Relaxed structures from a DFT study of As on N's site next to interstitial F in GaN (P63mc)

They can include metastable forms, forms that only their symmetry keeps from distorting, and reference structures, such as a clean host or a free molecule. Many lattices were held, and may come from another functional. Learned potentials proposed many of the starting structures, and made any amorphous part.

A supercell with the defect (1 As, 1 F, 78 Ga and 77 N atoms, charge -1), relaxed in r2SCAN:
157
Lattice="11.1438 -2.7574 5.1846 -1.592 -8.2721 10.3692 6.3679 -5.5148 -10.3692" pbc="T T T"
N 7.956 -6.435 -8.416
Ga 6.352 -7.355 -7.801
N 6.357 -7.351 -5.855
N 9.573 -7.36 -5.852
N 4.759 -4.609 -5.855
N 12.736 -7.346 -5.8
Ga 7.964 -6.465 -5.265
Ga 6.372 -9.176 -5.178
Ga 9.551 -9.182 -5.173
Ga 4.779 -6.433 -5.189
Ga 11.141 -6.43 -5.188
N 7.97 -6.483 -3.336
N 6.324 -3.649 -3.333
N 6.378 -9.166 -3.227
N 9.552 -9.2 -3.225
N 12.733 -9.192 -3.223
N 15.905 -9.199 -3.25
N 4.791 -6.431 -3.231
N 11.134 -6.444 -3.245
N 3.197 -3.694 -3.233
Ga 7.971 -4.589 -2.937
Ga 7.952 -10.113 -2.594
Ga 11.145 -10.115 -2.591
Ga 14.324 -10.116 -2.591
Ga 4.775 -10.038 -2.551
Ga 9.544 -7.358 -2.597
Ga 12.727 -7.351 -2.589
Ga 15.9 -7.364 -2.616
Ga 6.389 -7.339 -2.595
Ga 4.787 -4.595 -2.597
N 11.238 -4.652 -0.693
As 7.926 -4.614 -0.68
N 6.356 -12.868 -0.627
N 4.745 -10.112 -0.604
N 7.951 -10.119 -0.637
N 11.169 -10.137 -0.642
N 14.334 -10.112 -0.638
N 6.324 -7.433 -0.639
N 9.584 -7.448 -0.643
N 12.743 -7.367 -0.638
N 3.183 -7.344 -0.642
N 4.676 -4.592 -0.638
N 3.189 -1.845 -0.595
Ga 4.758 -11.955 -0.004
Ga 11.154 -11.962 -0.004
Ga 7.94 -11.947 -0.001
Ga 14.333 -11.95 0.003
Ga 9.58 -9.256 -0.001
Ga 6.339 -9.241 0.01
Ga 12.746 -9.195 -0.002
Ga 4.778 -6.431 0.008
Ga 11.141 -6.442 -0.013
Ga 14.327 -6.433 -0.001
Ga 3.112 -3.683 0.014
Ga 1.585 -0.919 -0.005
Ga 7.96 -6.717 0.111
Ga 6.118 -3.536 0.113
N 11.15 -11.95 1.946
N 9.562 -9.202 1.95
N 1.609 -6.418 1.928
N 11.135 -6.431 1.947
N 9.551 -14.696 1.957
N 4.764 -11.953 1.953
N 7.957 -11.945 1.952
N 14.32 -11.917 1.956
N 3.173 -9.183 1.953
N 6.359 -9.204 1.955
N 12.735 -9.182 1.951
N 7.944 -6.507 2.034
N 4.776 -6.434 1.963
N 3.162 -3.682 1.961
N 6.295 -3.652 2.037
N 9.506 -3.701 2.08
Ga 6.362 -12.867 2.576
Ga 9.558 -12.861 2.577
Ga 12.746 -12.867 2.584
Ga 4.76 -10.111 2.576
Ga 7.961 -10.101 2.577
Ga 11.153 -10.115 2.588
Ga 14.328 -10.089 2.591
Ga 6.338 -7.38 2.633
Ga 9.57 -7.367 2.621
Ga 3.177 -7.349 2.595
Ga 12.731 -7.34 2.579
Ga 1.576 -4.595 2.604
Ga 4.735 -4.606 2.636
Ga 7.921 -4.617 2.59
Ga 11.168 -4.586 2.612
Ga 3.187 -1.84 2.574
Ga 6.369 -1.812 2.627
N 6.37 -12.863 4.532
N 9.571 -12.873 4.517
N 12.738 -12.865 4.537
N 1.638 -10.118 4.544
N 4.782 -10.094 4.516
N 7.966 -10.088 4.517
N 11.146 -10.111 4.537
N 12.693 -7.352 4.531
N 3.207 -7.348 4.547
N 14.311 -15.624 4.57
N 6.357 -7.363 4.572
N 9.546 -7.356 4.562
N 1.6 -4.57 4.551
N 4.764 -4.603 4.578
N 7.929 -4.614 4.558
N 11.14 -4.603 4.57
Ga 4.741 -11.931 5.106
Ga 7.993 -11.927 5.108
Ga 12.731 -14.696 5.194
Ga 11.151 -11.949 5.176
Ga 14.312 -11.934 5.192
Ga 3.2 -9.185 5.191
Ga 6.369 -9.202 5.184
Ga 9.558 -9.191 5.186
Ga 12.735 -9.184 5.172
Ga 1.62 -6.415 5.175
Ga 4.778 -6.439 5.209
Ga 7.949 -6.442 5.193
Ga 11.124 -6.436 5.195
Ga 6.361 -3.677 5.195
Ga 9.53 -3.688 5.16
N 8.015 -11.919 7.031
N 12.723 -14.699 7.141
N 11.154 -11.946 7.117
N 3.211 -9.189 7.142
N 6.369 -9.198 7.126
N 9.563 -9.186 7.124
N 1.593 -6.432 7.133
N 7.956 -6.441 7.145
N 11.136 -6.438 7.139
N 0.12 -9.253 7.228
N 4.778 -6.44 7.154
Ga 9.558 -12.871 7.76
Ga 12.73 -12.862 7.785
Ga 1.657 -10.144 7.822
Ga 4.787 -10.117 7.774
Ga 7.967 -10.107 7.764
Ga 11.163 -10.101 7.755
Ga -0.01 -7.357 7.774
Ga 3.177 -7.354 7.777
Ga 6.37 -7.365 7.784
Ga 9.549 -7.357 7.784
N 11.235 -10.06 9.663
N 4.718 -10.036 9.73
N 7.962 -10.007 9.679
N 3.167 -7.321 9.73
N 6.37 -7.349 9.734
N 9.567 -7.315 9.729
Ga 11.2 -11.934 10.387
Ga 6.368 -9.195 10.362
Ga 9.595 -9.155 10.386
Ga 3.152 -9.137 10.381
Ga 8.164 -11.835 10.452
F 9.648 -10.978 11.205
N 6.368 -9.192 12.324
N 9.558 -9.058 12.408
Ga 7.98 -10.091 12.983
